Relaxed crystal structures

Tl5Se2Cl (I4/mcm), relaxed in r2SCAN+rVV10:
{"group": "I4/mcm", "cell": {"a": 8.592, "c": 12.624}, "sites": [["Tl", "4c", 0, 0, 0], ["Tl", "16l", 0.1491, 0.6491, 0.1491], ["Se", "8h", 0.3439, 0.8439, 0], ["Cl", "4a", 0, 0, 0.25]]}

Tl5S2Cl (I4/mcm), relaxed in r2SCAN+rVV10:
{"group": "I4/mcm", "cell": {"a": 8.367, "c": 12.656}, "sites": [["Tl", "4c", 0, 0, 0], ["Tl", "16l", 0.1489, 0.6489, 0.1446], ["S", "8h", 0.3423, 0.8423, 0], ["Cl", "4a", 0, 0, 0.25]]}

Al5S2Cl (P3m1), relaxed in r2SCAN+rVV10:
{"group": "P3m1", "cell": {"a": 3.387, "c": 17.21}, "sites": [["S", "1a", 0, 0, 0], ["Al", "1b", "1/3", "2/3", 0.0663], ["Al", "1b", "1/3", "2/3", 0.2157], ["S", "1a", 0, 0, 0.2837], ["Al", "1a", 0, 0, 0.4582], ["Al", "1c", "2/3", "1/3", 0.5731], ["Al", "1c", "2/3", "1/3", 0.7233], ["Cl", "1b", "1/3", "2/3", 0.8164]]}

Al3Cl (P3m1), relaxed in r2SCAN+rVV10:
{"group": "P3m1", "cell": {"a": 3.031, "c": 9.803}, "sites": [["Al", "1a", 0, 0, 0], ["Al", "1c", "2/3", "1/3", 0.2224], ["Al", "1c", "2/3", "1/3", 0.489], ["Cl", "1b", "1/3", "2/3", 0.6643]]}

Tl5S2Br (I4/mcm), relaxed in r2SCAN+rVV10:
{"group": "I4/mcm", "cell": {"a": 8.399, "c": 12.999}, "sites": [["Tl", "4c", 0, 0, 0], ["Tl", "16l", 0.1468, 0.6468, 0.1411], ["S", "8h", 0.3403, 0.8403, 0], ["Br", "4a", 0, 0, 0.25]]}
